Relaxed point defects in Cu4Al4Si7Se10S8 (P1)

Each is one defect in a periodic cell, named by the atoms that it adds and removes. Nearby atoms may have rearranged, and its site needn't be the most stable one. Unless it was free, the lattice is the bulk crystal's, which may come from another functional.

Al in place of one S atom (Al9Cu8S15Se20Si14, charge -1), relaxed in r2SCAN:
66
Lattice="7.5808 7.5804 -0.0076 -7.5822 7.5819 0.0017 1.8863 -1.8992 12.9852" pbc="T T T"
Se -0.331 3.885 0.011
Si -7.571 7.587 0.006
Si 0.053 7.585 0.007
Si -0.108 2.013 1.337
Si 0.105 9.591 1.346
Si -0.053 5.673 1.442
Si 0.029 13.255 1.427
Se 1.877 1.927 2.452
Se -1.847 9.566 2.488
Se 1.907 5.652 2.627
Se 5.652 5.696 2.616
Se 5.555 9.53 2.613
Se 2.062 9.57 2.565
Se -5.69 5.812 2.747
Se -1.9 5.802 2.751
Al 1.809 3.708 4.045
Cu 1.927 7.645 4
Al 5.726 7.617 4.037
Cu -1.85 3.832 4.137
Cu -5.985 7.807 4.084
Al -1.728 7.806 4.14
Cu -1.785 11.366 4.095
Al 1.867 11.417 4.103
S 3.771 3.82 5.247
Al -3.988 7.827 5.198
S -3.824 3.907 5.344
S 3.812 7.481 5.287
S 0.026 3.671 5.444
S 0.149 7.681 5.412
S 7.447 7.613 5.468
S 0.047 11.3 5.455
Si 3.793 5.646 6.392
Si -3.845 5.777 6.518
Si -0.017 1.858 6.567
Si 0.086 9.461 6.551
S 1.981 5.645 7.537
S 5.606 5.613 7.539
S -1.956 5.612 7.612
S -1.788 9.457 7.648
S 1.827 1.78 7.714
S -1.813 1.913 7.735
S 1.875 9.423 7.738
S 1.927 13.157 7.722
Cu 5.674 7.477 8.839
Cu 1.945 3.792 8.865
Al 5.669 3.799 8.892
Cu -1.914 7.498 8.86
Al 1.92 7.457 8.897
Al 1.885 -0.153 8.968
Al -1.891 3.847 8.96
Cu 1.938 11.322 9.013
Se 0.01 7.603 10.33
Se 3.808 3.628 10.396
Se 0.041 3.766 10.366
Se 3.808 7.625 10.362
Se 7.541 7.57 10.369
Se -3.782 7.683 10.402
Se -0.042 11.265 10.39
Se 3.846 11.239 10.479
Si 3.831 5.635 11.533
Si 7.538 5.629 11.582
Si -3.738 5.695 11.573
Si -0.01 5.698 11.592
Se 5.664 5.742 12.915
Se -1.879 5.812 12.935
Se 1.919 9.547 12.979

Al in place of one S atom (Al9Cu8S15Se20Si14, charge +2, atomic moments summing to 0.6 μB), loosely relaxed in r2SCAN:
66
Lattice="7.5808 7.5804 -0.0076 -7.5822 7.5819 0.0017 1.8863 -1.8992 12.9852" pbc="T T T"
Se 0.122 3.796 0.046
Si 0.051 7.577 0
Se -0.023 11.308 0.109
Si 0.03 1.928 1.399
Si -0.034 5.633 1.395
Si 0.01 13.213 1.41
Si 0.015 9.482 1.494
Se -2.097 5.59 2.383
Se 5.609 9.476 2.539
Se 2.04 1.919 2.553
Se 5.652 5.644 2.622
Se -5.632 5.713 2.631
Se -1.922 9.373 2.744
Se 1.651 5.957 2.966
Se 1.804 9.314 2.966
Cu -1.874 3.838 3.993
Al 1.915 3.811 3.96
Al -1.781 7.311 4.01
Al 5.754 7.583 4.02
Cu -5.684 7.646 4.104
Cu -1.753 11.341 4.124
Al 1.788 11.44 4.104
Cu 0.629 7.851 4.673
S 3.808 7.532 5.211
S 0.011 3.692 5.29
S -3.793 3.889 5.278
S 3.765 3.851 5.271
S -3.68 7.537 5.274
S 0.008 0.126 5.396
S 0.043 11.442 5.518
Al -0.115 5.928 5.997
Si 3.806 5.727 6.284
Si -3.795 5.72 6.353
Si 0.154 9.476 6.421
Si -0.01 1.87 6.604
S 1.847 5.79 7.449
S -1.886 5.706 7.546
S 5.517 5.704 7.53
S -5.526 5.742 7.565
S -1.718 9.495 7.556
S 1.831 1.921 7.661
S -1.849 1.972 7.659
S 1.925 9.51 7.686
Al 5.707 3.826 8.819
Cu 1.889 3.932 8.8
Cu -1.839 7.608 8.814
Cu 5.69 7.56 8.829
Al 1.944 -0.018 8.92
Al 1.901 7.626 8.932
Cu 1.966 11.466 8.87
Al -1.816 3.826 8.982
Se 0.008 0.064 10.316
Se 3.789 3.726 10.277
Se -3.72 7.735 10.33
Se 3.812 7.688 10.339
Se 0.017 11.367 10.295
Se -3.735 3.736 10.378
Se 0.077 3.781 10.389
Se 0.001 7.671 10.35
Si -3.713 5.748 11.52
Si 3.836 5.691 11.501
Si 7.568 5.705 11.541
Si -0.012 5.743 11.589
Se 5.678 5.786 12.859
Se -1.886 5.874 12.907
Si -5.64 5.663 12.959

Si in place of one Cu atom (Al8Cu7S16Se20Si15, charge +1), loosely relaxed in r2SCAN:
66
Lattice="7.5808 7.5804 -0.0076 -7.5822 7.5819 0.0017 1.8863 -1.8992 12.9852" pbc="T T T"
Se -0.018 3.751 0.005
Se 0.023 11.426 0.08
Si -0.079 1.915 1.365
Si 0.027 5.613 1.357
Si 0.048 9.534 1.409
Si -0.067 13.269 1.436
Se 5.504 9.509 2.487
Se 5.561 5.623 2.598
Se -1.894 5.656 2.572
Se 1.931 5.653 2.621
Se -1.907 9.443 2.605
Se 2.036 9.571 2.579
Se 1.873 1.835 2.651
Se -5.788 5.857 2.871
Al 5.489 7.6 3.927
Cu -1.846 3.751 4.046
Al -1.571 7.526 4.01
Cu 1.849 7.641 4.001
Al 1.788 3.794 4.109
Cu -1.848 11.328 4.124
Al 1.834 11.364 4.163
Si -5.842 7.729 4.55
S -3.768 3.832 5.3
S 3.73 3.832 5.295
S -3.353 7.45 5.344
S 3.71 7.506 5.304
S -0.052 3.71 5.419
S 7.165 7.667 5.426
S 0.129 7.625 5.453
S 0 11.282 5.459
Si -3.611 5.647 6.438
Si 3.743 5.663 6.429
Si -0.145 1.927 6.587
Si 0.031 9.451 6.57
S -5.528 5.739 7.424
S 5.575 5.644 7.531
S 1.739 1.83 7.613
S -1.859 5.608 7.635
S 1.942 5.672 7.576
S -1.921 1.937 7.742
S -1.809 9.475 7.671
S 1.844 9.451 7.709
Cu 5.639 7.493 8.844
Cu 1.945 11.496 8.799
Al 1.913 -0.097 8.865
Cu 1.889 3.792 8.864
Al 5.668 3.826 8.884
Cu -1.886 7.514 8.872
Al 1.91 7.504 8.919
Al -1.901 3.831 9.016
Se -0.007 0.013 10.285
Se -3.791 7.686 10.338
Se 0.029 11.351 10.28
Se 3.793 3.648 10.365
Se 0.021 3.727 10.42
Se 0.002 7.624 10.362
Se 3.798 7.68 10.38
Se 3.756 11.283 10.406
Si -3.743 5.71 11.534
Si 3.823 5.663 11.493
Si 7.54 5.676 11.524
Si -0.035 5.698 11.592
Se -1.918 5.832 12.926
Se 5.67 5.755 12.854
Si -5.681 5.667 12.952
Si 1.935 5.672 12.964

Si in place of one Cu atom (Al8Cu7S16Se20Si15, charge +3), loosely relaxed in r2SCAN:
66
Lattice="7.5808 7.5804 -0.0076 -7.5822 7.5819 0.0017 1.8863 -1.8992 12.9852" pbc="T T T"
Se -0.232 11.346 0.036
Se -0.178 3.781 0.067
Si 0.061 13.206 1.329
Si -0.016 1.913 1.391
Si -0.008 5.636 1.403
Si 0.042 9.502 1.351
Se 1.992 1.87 2.528
Se -5.641 5.716 2.595
Se -1.948 5.691 2.639
Se 1.931 5.688 2.632
Se 5.585 9.445 2.594
Se 1.955 9.468 2.589
Se 5.686 5.657 2.726
Se -2.016 9.507 2.703
Al 1.765 3.733 3.961
Al 1.892 11.395 3.986
Cu -1.836 3.76 4.118
Cu -5.747 7.628 4.091
Cu 1.842 7.59 4.11
Si -1.836 11.361 4.072
Al -1.866 7.468 4.196
Al 5.796 7.712 4.193
S 3.894 3.85 5.24
S -3.809 7.484 5.326
S 3.826 7.52 5.304
S 3.723 11.408 5.302
S 0.063 3.717 5.425
S -0.007 7.642 5.44
S -0.073 11.305 5.367
S 0.036 0.065 5.47
Si -3.832 5.652 6.468
Si 3.888 5.774 6.518
Si 0.047 1.905 6.588
Si -0.078 9.382 6.648
S -1.99 5.643 7.536
S 2.026 5.656 7.503
S -5.661 5.677 7.558
S 5.699 5.655 7.584
S -1.805 1.934 7.657
S 1.879 1.865 7.685
S -1.91 9.511 7.689
S 1.777 9.474 7.661
Cu -1.951 7.501 8.849
Al 1.915 -0.079 8.92
Al -1.914 3.841 8.923
Cu 1.957 3.843 8.871
Al 1.913 7.492 8.886
Cu 5.681 7.549 8.851
Cu 1.913 11.431 8.895
Al 5.656 3.843 8.989
Se -0.005 0.054 10.333
Se 0.024 3.746 10.316
Se -0.016 7.602 10.284
Se 3.795 7.704 10.344
Se 3.776 3.685 10.448
Se -3.789 7.68 10.395
Se 3.793 11.237 10.402
Se 0.005 11.323 10.373
Si -3.737 5.672 11.525
Si -0.066 5.675 11.524
Si 3.839 5.721 11.533
Si 7.508 5.705 11.543
Si 1.875 5.638 12.937
Se -1.894 5.767 12.908
Se 5.67 5.856 12.918
Si 1.88 13.259 12.924

Si in place of one Cu atom (Al8Cu7S16Se20Si15, charge -1), loosely relaxed in r2SCAN:
66
Lattice="7.5808 7.5804 -0.0076 -7.5822 7.5819 0.0017 1.8863 -1.8992 12.9852" pbc="T T T"
Si 0.021 7.617 0.047
Se -0.149 3.799 0.121
Se -0.285 11.437 0.163
Si -0.066 1.923 1.46
Si 0.064 5.665 1.453
Si -0.051 9.564 1.493
Si -0.143 13.379 1.489
Se -4.685 4.899 1.808
Se 5.534 9.513 2.639
Se 1.851 1.676 2.687
Se 1.997 5.582 2.659
Se -1.79 5.724 2.75
Se 5.468 5.746 2.684
Se 1.914 9.418 2.673
Se -2.007 9.497 2.705
Si -6.076 6.089 3.094
Al 1.97 11.47 4.046
Al 1.819 3.655 4.092
Cu 1.818 7.505 4.122
Al 5.69 7.628 4.141
Cu -1.792 3.78 4.162
Al -1.785 7.627 4.18
Cu -1.803 11.433 4.154
S 3.751 3.844 5.329
S -3.75 7.463 5.265
S -3.76 3.837 5.382
S 3.758 7.521 5.371
S 0.088 11.297 5.434
S -0.086 0.103 5.478
S 0.039 3.733 5.486
S 0.019 7.65 5.522
Si -3.75 5.703 6.438
Si 3.752 5.671 6.453
Si -0.049 1.891 6.579
Si 0.029 9.514 6.578
S -5.583 5.71 7.561
S -1.953 5.683 7.612
S 1.954 5.694 7.614
S 5.581 5.666 7.566
S 1.792 1.881 7.712
S -1.86 1.978 7.741
S -1.816 9.532 7.7
S 1.835 9.478 7.745
Cu 5.619 7.541 8.845
Al 1.912 -0.061 8.896
Cu 1.916 3.837 8.928
Al 5.659 3.868 8.931
Al 1.911 7.533 8.931
Cu -1.912 7.57 8.878
Cu 1.957 11.471 8.916
Al -1.926 3.887 8.977
Se -0.03 0.073 10.285
Se 3.795 3.713 10.445
Se -0.011 3.786 10.413
Se -0.001 7.643 10.358
Se -3.803 7.718 10.386
Se 3.783 7.727 10.404
Se -0.002 11.385 10.352
Se 3.796 11.298 10.476
Si 7.519 5.756 11.54
Si -3.776 5.744 11.587
Si -0.035 5.731 11.614
Si 3.812 5.738 11.568
Se 5.669 5.882 12.909
Se -1.907 5.953 12.934
Si 9.418 5.719 12.955

Si in place of one Cu atom (Al8Cu7S16Se20Si15, charge -3), loosely relaxed in r2SCAN:
66
Lattice="7.5808 7.5804 -0.0076 -7.5822 7.5819 0.0017 1.8863 -1.8992 12.9852" pbc="T T T"
Si 0.009 7.561 0.049
Se -0.1 3.765 0.139
Se -0.325 11.312 0.141
Si 0.01 15.061 0.109
Si 0.025 1.88 1.514
Si 0.089 5.637 1.486
Si -0.064 9.491 1.475
Se -4.702 5.103 1.623
Si -0.066 13.163 1.629
Se 5.363 5.694 2.642
Se 1.901 9.421 2.631
Se 5.592 9.472 2.648
Se 1.96 1.886 2.701
Se -1.831 5.71 2.683
Se 2.038 5.713 2.683
Se -2 9.458 2.726
Si -6.123 6.265 3.142
Al 1.92 11.606 3.73
Cu -1.82 3.789 4.136
Al 1.813 3.782 4.09
Al 5.73 7.538 4.082
Al -1.777 7.576 4.168
Cu 1.819 7.606 4.187
Cu -1.854 11.427 4.181
S -3.834 3.858 5.245
S -3.725 7.474 5.284
S 3.724 3.85 5.371
S 3.8 7.529 5.378
S 0.085 11.248 5.376
S -0.075 0.133 5.477
S 0.011 3.762 5.488
S 0.005 7.623 5.558
Si -3.782 5.666 6.364
Si 3.773 5.686 6.457
Si -0.073 1.91 6.569
Si 0.001 9.527 6.554
S -5.596 5.701 7.541
S -2.007 5.646 7.598
S 1.982 5.707 7.633
S 5.6 5.662 7.58
S 1.76 1.885 7.725
S 1.827 9.484 7.729
S -1.869 1.988 7.765
S -1.816 9.509 7.753
Al 1.904 -0.076 8.888
Cu 1.91 3.841 8.939
Al 5.673 3.859 8.947
Cu -1.955 7.518 8.881
Cu 5.633 7.535 8.861
Al 1.925 7.558 8.923
Cu 1.957 11.467 8.91
Al -1.954 3.892 8.995
Se -0.013 0.033 10.314
Se -0.004 7.61 10.311
Se -0.028 3.784 10.418
Se -3.828 7.676 10.395
Se 3.79 7.72 10.415
Se 0.012 11.384 10.372
Se 3.798 3.72 10.454
Se 3.794 11.288 10.503
Si -0.041 5.732 11.621
Si 3.819 5.737 11.598
Si 7.581 5.733 11.623
Si -3.776 5.719 11.655
Se 5.684 5.884 12.935
Se -1.88 6.085 12.936

Si in place of one Cu atom (Al8Cu7S16Se20Si15, charge +2, atomic moments summing to 0.6 μB), loosely relaxed in r2SCAN:
66
Lattice="7.5808 7.5804 -0.0076 -7.5822 7.5819 0.0017 1.8863 -1.8992 12.9852" pbc="T T T"
Se 0.07 3.729 0.053
Se 0.067 11.421 0.068
Si -0.069 1.89 1.391
Si 0.033 5.616 1.39
Si 0.039 9.521 1.396
Si -0.088 13.263 1.401
Se 5.534 9.501 2.525
Se 5.57 5.623 2.599
Se -1.909 5.657 2.589
Se 1.942 5.668 2.648
Se -1.941 9.479 2.568
Se 2.019 9.533 2.59
Se 1.94 1.819 2.725
Se -5.741 5.784 2.818
Al 5.55 7.581 3.946
Al -1.668 7.574 3.982
Cu -1.851 3.764 4.07
Cu 1.839 7.632 4.07
Cu -1.845 11.327 4.119
Al 1.819 3.843 4.166
Al 1.812 11.296 4.186
Si -5.823 7.626 4.327
S -3.791 3.839 5.306
S 3.762 3.851 5.319
S -3.578 7.488 5.284
S 3.766 7.522 5.318
S -0.04 3.721 5.429
S 0.029 7.629 5.441
S 7.334 7.653 5.394
S -0.019 11.286 5.467
Si -3.728 5.64 6.46
Si 3.777 5.683 6.455
Si -0.062 1.946 6.602
Si -0.008 9.451 6.579
S -5.604 5.732 7.47
S 5.609 5.659 7.545
S 1.807 1.838 7.618
S -1.927 5.651 7.573
S 1.953 5.692 7.558
S -1.871 1.924 7.699
S 1.822 9.443 7.686
S -1.843 9.486 7.676
Cu 1.919 11.467 8.809
Al 1.907 -0.081 8.903
Cu 1.91 3.816 8.85
Al 5.669 3.835 8.903
Cu -1.906 7.517 8.868
Al 1.904 7.51 8.921
Cu 5.653 7.509 8.852
Al -1.899 3.847 8.958
Se -0.012 0.04 10.315
Se 0.024 11.344 10.305
Se 0.021 3.742 10.372
Se 3.787 3.662 10.373
Se -0.011 7.619 10.353
Se -3.789 7.682 10.361
Se 3.796 7.689 10.374
Se 3.767 11.277 10.367
Si -3.743 5.69 11.525
Si 3.845 5.676 11.5
Si 7.516 5.686 11.527
Si -0.029 5.69 11.581
Se -1.917 5.785 12.911
Se 5.671 5.773 12.891
Si 1.891 13.245 12.93
Si 1.945 5.656 12.959

Si in place of one Cu atom (Al8Cu7S16Se20Si15, charge -2, atomic moments summing to 0.5 μB), loosely relaxed in r2SCAN:
66
Lattice="7.5808 7.5804 -0.0076 -7.5822 7.5819 0.0017 1.8863 -1.8992 12.9852" pbc="T T T"
Si 7.574 7.559 0.041
Se -0.162 3.799 0.116
Si 0.011 7.596 0.05
Se -0.338 11.381 0.168
Si -0.021 1.926 1.483
Si 0.045 5.659 1.468
Si -0.07 9.533 1.484
Se -4.716 4.962 1.568
Si -0.074 13.276 1.558
Se 5.56 9.492 2.636
Se 1.896 1.821 2.684
Se -1.844 5.724 2.72
Se 1.988 5.678 2.672
Se 5.435 5.719 2.658
Se 1.898 9.427 2.653
Se -2.009 9.466 2.724
Si -5.986 6.124 3.075
Al 1.921 11.514 3.921
Al 1.807 3.738 4.078
Cu -1.806 3.783 4.139
Al 5.711 7.586 4.104
Al -1.78 7.6 4.19
Cu 1.807 7.573 4.169
Cu -1.84 11.427 4.173
S -3.796 3.844 5.304
S 3.726 3.853 5.347
S -3.732 7.474 5.297
S -0.062 0.12 5.443
S 3.785 7.529 5.37
S 0.069 11.259 5.418
S 0.02 3.747 5.482
S 0.011 7.632 5.561
Si -3.768 5.68 6.399
Si 3.768 5.682 6.452
Si -0.053 1.893 6.556
Si 0.015 9.515 6.583
S -5.59 5.698 7.552
S -1.989 5.65 7.612
S 1.981 5.703 7.632
S 5.595 5.668 7.573
S 1.773 1.877 7.716
S -1.852 1.971 7.747
S -1.812 9.52 7.746
S 1.839 9.483 7.742
Al 1.906 -0.073 8.89
Cu 1.914 3.833 8.937
Al 5.666 3.869 8.945
Cu -1.945 7.528 8.883
Al 1.927 7.548 8.933
Cu 5.631 7.537 8.86
Cu 1.964 11.469 8.922
Al -1.935 3.874 8.987
Se -0.016 0.048 10.311
Se -0.003 7.628 10.329
Se -0.016 3.782 10.422
Se -3.821 7.7 10.393
Se 3.793 7.726 10.422
Se 0.008 11.383 10.368
Se 3.798 3.717 10.458
Se 3.802 11.294 10.499
Si -3.766 5.738 11.624
Si -0.038 5.737 11.614
Si 3.825 5.738 11.593
Si 7.555 5.739 11.59
Se 5.685 5.88 12.939
Se -1.887 6.032 12.944

Si in place of one Al atom (Al7Cu8S16Se20Si15, charge -1), loosely relaxed in r2SCAN:
66
Lattice="7.5808 7.5804 -0.0076 -7.5822 7.5819 0.0017 1.8863 -1.8992 12.9852" pbc="T T T"
Se -0.145 3.724 0.045
Se -0.101 11.246 0.178
Si -0.012 1.882 1.43
Si 0.018 5.588 1.365
Si 0.014 13.152 1.402
Si -0.02 9.272 1.594
Se 1.962 1.87 2.603
Se 1.959 5.652 2.609
Se 5.655 5.707 2.632
Se 2.134 9.539 2.551
Se 5.597 9.517 2.621
Se -5.67 5.72 2.664
Se -1.831 5.83 2.735
Se -2.174 9.549 2.669
Si -0.781 7.839 3.33
Al 1.894 11.361 4.045
Cu -1.848 3.83 4.133
Al 1.829 3.759 4.068
Cu 1.895 7.639 4.054
Al 5.758 7.607 4.073
Cu -1.862 11.411 4.13
Cu -5.719 7.6 4.197
S -3.821 3.852 5.333
S 3.744 3.853 5.322
S -3.743 7.475 5.28
S 3.832 7.502 5.304
S -0.031 0.075 5.446
S 0.024 3.719 5.438
S -0.013 7.659 5.377
S 0.039 11.303 5.378
Si 3.785 5.681 6.428
Si -3.844 5.759 6.383
Si 0.008 9.505 6.51
Si -0.005 1.895 6.558
S 5.61 5.647 7.545
S -2.006 5.656 7.538
S 1.955 5.713 7.543
S -5.642 5.655 7.587
S -1.831 1.928 7.688
S 1.812 1.859 7.693
S 1.82 9.443 7.665
S -1.81 9.504 7.65
Cu -1.924 7.515 8.828
Cu 5.657 7.514 8.842
Al 1.905 -0.099 8.882
Al 5.685 3.831 8.899
Al -1.943 3.872 8.894
Cu 1.909 3.852 8.858
Al 1.897 7.52 8.899
Cu 1.911 11.395 8.897
Se -0.009 0 10.32
Se -0.015 3.756 10.319
Se -0.019 7.608 10.314
Se 3.793 3.676 10.368
Se -3.794 7.672 10.362
Se 3.787 7.685 10.355
Se 3.792 11.248 10.415
Se -0.008 11.298 10.369
Si -3.75 5.686 11.545
Si -0.043 5.68 11.549
Si 3.829 5.683 11.51
Si 7.53 5.665 11.566
Si 1.907 5.618 12.937
Se -1.9 5.808 12.914
Se 5.661 5.794 12.906
Si 1.898 13.195 12.975

Si in place of one Al atom (Al7Cu8S16Se20Si15, charge -3), loosely relaxed in r2SCAN:
66
Lattice="7.5808 7.5804 -0.0076 -7.5822 7.5819 0.0017 1.8863 -1.8992 12.9852" pbc="T T T"
Si -7.559 7.587 0.03
Se -0.089 3.752 0.075
Si 0.051 7.617 0.081
Si -0.009 5.639 1.4
Si 0.039 13.207 1.353
Si 0.016 1.924 1.498
Si 0.077 9.521 1.661
Se 2.068 1.807 2.621
Se 1.95 5.621 2.628
Se 5.69 5.667 2.636
Se 2.457 9.478 2.558
Se 5.519 9.501 2.591
Se -5.661 5.686 2.673
Se -1.861 5.775 2.739
Se -2.5 9.401 2.712
Si -0.805 7.936 3.219
Al 1.869 3.705 4.044
Al 5.707 7.602 4.032
Cu 1.808 7.655 4.005
Cu -1.853 11.26 4.035
Al 1.94 11.262 3.984
Cu -1.874 3.794 4.125
Cu -5.74 7.544 4.216
S 3.763 3.844 5.328
S 3.802 7.474 5.303
S 0.048 11.245 5.301
S -0.073 0.068 5.427
S 0.032 3.688 5.398
S -3.827 3.84 5.366
S -3.799 7.469 5.367
S -0.074 7.661 5.363
Si -3.864 5.73 6.41
Si 3.782 5.666 6.42
Si -0.017 1.884 6.535
Si 0 9.474 6.477
S -1.995 5.649 7.537
S 5.613 5.643 7.543
S 1.955 5.694 7.553
S 1.914 13.199 7.612
S 1.789 1.848 7.698
S -1.821 1.937 7.703
S 1.801 9.429 7.673
S -1.805 9.524 7.661
Cu -1.916 7.519 8.808
Cu 5.661 7.509 8.842
Al 1.894 -0.114 8.879
Cu 1.898 3.835 8.878
Al 5.683 3.845 8.913
Al -1.91 3.888 8.912
Al 1.887 7.509 8.9
Cu 1.9 11.36 8.925
Se -0.008 0.014 10.323
Se -0.021 7.605 10.322
Se -3.795 7.681 10.333
Se 3.784 7.682 10.345
Se 3.796 3.691 10.379
Se -0.007 3.788 10.369
Se -0.023 11.316 10.386
Se 3.814 11.264 10.405
Si -3.789 5.703 11.542
Si 0.018 5.715 11.631
Si 3.787 5.697 11.553
Si 7.565 5.684 11.588
Se 5.667 5.82 12.88
Se -1.921 5.855 12.872
Se 1.877 9.572 12.955

Si in place of one Se atom (Al8Cu8S16Se19Si15, charge +2), relaxed in r2SCAN:
66
Lattice="7.5808 7.5804 -0.0076 -7.5822 7.5819 0.0017 1.8863 -1.8992 12.9852" pbc="T T T"
Si 7.539 7.554 0.018
Se -0.158 3.822 0.07
Si 0.041 7.57 0.113
Se -0.115 11.336 0.055
Se -3.936 7.401 0.172
Si -0.02 1.951 1.419
Si -0.048 13.196 1.425
Si -0.01 5.624 1.491
Si 0.039 9.532 1.481
Se 1.971 1.93 2.57
Se 5.61 5.68 2.635
Se -1.973 9.48 2.6
Se 2.018 9.505 2.628
Se 5.592 9.484 2.596
Se -1.941 5.665 2.704
Se 1.924 5.692 2.681
Se 1.863 13.286 2.67
Al 1.836 3.771 4.092
Al -1.827 7.608 4.084
Cu 1.853 7.624 4.124
Al 5.784 7.6 4.051
Cu -5.776 7.66 4.102
Cu -1.815 11.355 4.098
Al 1.799 11.375 4.086
Cu -1.848 3.745 4.155
S 3.8 3.814 5.283
S -3.85 3.869 5.317
S 3.859 7.519 5.282
S -3.788 7.563 5.284
S -0.011 7.672 5.447
S -0.012 0.055 5.461
S 0.02 3.7 5.458
S -0.006 11.337 5.459
Si 3.871 5.667 6.345
Si -3.85 5.726 6.364
Si 0.002 9.5 6.531
Si 0.011 1.88 6.561
S -1.983 5.666 7.441
S 2.033 5.669 7.415
S -5.6 5.722 7.596
S 5.637 5.665 7.569
S 1.836 1.848 7.718
S -1.796 1.926 7.745
S -1.799 9.516 7.735
S 1.82 9.504 7.677
Cu 2.142 3.832 8.742
Al 1.948 7.504 8.699
Al -1.992 3.889 8.839
Cu -2.067 7.509 8.763
Al 5.674 3.878 8.949
Cu 5.613 7.511 8.922
Cu 1.968 11.459 8.915
Al 1.931 -0.064 8.954
Si -0.169 6.851 9.938
Se 0.09 4.437 10.05
Se -0.011 0.056 10.366
Se 3.793 3.649 10.437
Se 3.671 7.658 10.365
Se 3.844 11.222 10.425
Se 0.02 11.347 10.363
Se -3.701 7.66 10.489
Si -3.786 5.622 11.63
Si 3.786 5.668 11.561
Si 7.494 5.693 11.595
Si -0.166 5.872 11.994
Se 5.62 5.848 12.927

Si in place of one Se atom (Al8Cu8S16Se19Si15, charge -2), loosely relaxed in r2SCAN:
66
Lattice="7.5808 7.5804 -0.0076 -7.5822 7.5819 0.0017 1.8863 -1.8992 12.9852" pbc="T T T"
Si 0.046 7.613 0.04
Se -3.752 7.969 0.031
Se -0.106 3.778 0.066
Se 0.072 11.375 0.056
Si -0.02 1.92 1.427
Si -0.041 5.65 1.434
Si 0.02 13.196 1.398
Si -0.141 9.507 1.534
Si -2.229 9.495 2.366
Se 1.955 1.887 2.609
Se 5.59 9.45 2.606
Se 2.02 9.496 2.579
Se -1.927 5.616 2.686
Se 5.69 5.648 2.658
Se -5.662 5.702 2.687
Se 1.904 5.695 2.654
Al -1.837 7.744 3.902
Cu -1.858 11.121 3.954
Cu -1.834 3.729 4.134
Al 1.83 3.781 4.069
Al 5.771 7.558 4.057
Cu 1.815 7.66 4.109
Al 1.821 11.323 4.055
Cu -5.729 7.61 4.157
S -3.832 3.837 5.314
S 3.766 3.858 5.27
S -3.741 7.487 5.302
S 3.825 7.492 5.281
S 0.02 3.704 5.447
S -0.059 7.621 5.411
S -0.02 11.265 5.39
S -0.021 0.072 5.46
Si -3.787 5.682 6.408
Si 3.779 5.666 6.405
Si -0.003 9.44 6.5
Si 0.002 1.894 6.572
S 5.602 5.645 7.536
S -1.973 5.648 7.558
S -5.609 5.684 7.55
S 1.967 5.696 7.557
S -1.809 1.938 7.725
S 1.811 1.872 7.723
S 1.822 9.434 7.655
S -1.814 9.496 7.672
Cu 5.658 7.503 8.846
Cu 1.926 11.402 8.847
Al 1.916 -0.091 8.904
Al 5.683 3.833 8.891
Cu 1.896 3.861 8.912
Cu -1.926 7.515 8.854
Al 1.912 7.517 8.898
Al -1.913 3.872 8.951
Se -0.005 0 10.324
Se 0.001 7.639 10.31
Se 0.011 11.324 10.329
Se 3.812 3.66 10.377
Se -0.021 3.835 10.418
Se 3.798 7.65 10.37
Se -3.803 7.678 10.362
Se 3.786 11.249 10.388
Si 3.822 5.65 11.557
Si -3.716 5.684 11.573
Si 7.563 5.663 11.572
Si -0.015 5.784 11.664
Se 5.693 5.76 12.9
Si -5.659 5.655 12.984

Si in place of one Se atom (Al8Cu8S16Se19Si15, charge +1, atomic moments summing to 0.6 μB), loosely relaxed in r2SCAN:
66
Lattice="7.5808 7.5804 -0.0076 -7.5822 7.5819 0.0017 1.8863 -1.8992 12.9852" pbc="T T T"
Si 7.547 7.554 -0.003
Se -0.152 3.821 0.079
Se -3.92 7.45 0.145
Si 0.049 7.562 0.091
Se -0.124 11.33 0.069
Si -0.02 1.941 1.415
Si -0.044 13.206 1.415
Si -0.003 5.633 1.486
Si 0.031 9.509 1.476
Se 1.965 1.934 2.578
Se 5.623 5.674 2.642
Se -1.97 9.473 2.611
Se 2.01 9.494 2.624
Se 5.595 9.483 2.598
Se -1.935 5.668 2.7
Se 1.926 5.688 2.687
Se 1.863 13.268 2.665
Al 1.833 3.774 4.106
Cu -5.782 7.649 4.087
Al -1.827 7.6 4.097
Cu 1.848 7.621 4.132
Al 5.783 7.599 4.053
Cu -1.816 11.349 4.105
Al 1.793 11.358 4.089
Cu -1.846 3.747 4.152
S 3.797 3.821 5.287
S -3.858 3.861 5.303
S -3.8 7.544 5.271
S 3.861 7.516 5.277
S -0.014 0.071 5.455
S 0.016 3.712 5.467
S -0.013 7.659 5.458
S -0.002 11.312 5.462
Si -3.871 5.71 6.37
Si 3.871 5.671 6.364
Si 0.003 1.89 6.574
Si 0.008 9.484 6.561
S 2.052 5.686 7.441
S -2.035 5.681 7.454
S -5.636 5.714 7.578
S 5.651 5.668 7.559
S 1.831 1.846 7.716
S -1.808 1.938 7.738
S -1.812 9.524 7.724
S 1.833 9.477 7.688
Cu 2.133 3.832 8.745
Cu -2.042 7.521 8.803
Al 1.953 7.492 8.794
Al -1.991 3.906 8.852
Al 5.677 3.88 8.941
Cu 5.633 7.517 8.895
Cu 1.952 11.446 8.895
Al 1.917 -0.076 8.951
Si -0.148 6.884 9.923
Se 0.08 4.412 10.037
Se -0.017 0.045 10.356
Se 3.801 3.667 10.432
Se 3.738 7.684 10.382
Se 3.823 11.245 10.419
Se 0.019 11.341 10.359
Se -3.756 7.675 10.465
Si -3.778 5.651 11.611
Si 3.81 5.69 11.554
Si 7.495 5.691 11.583
Si -0.138 5.88 11.95
Se 5.638 5.814 12.942
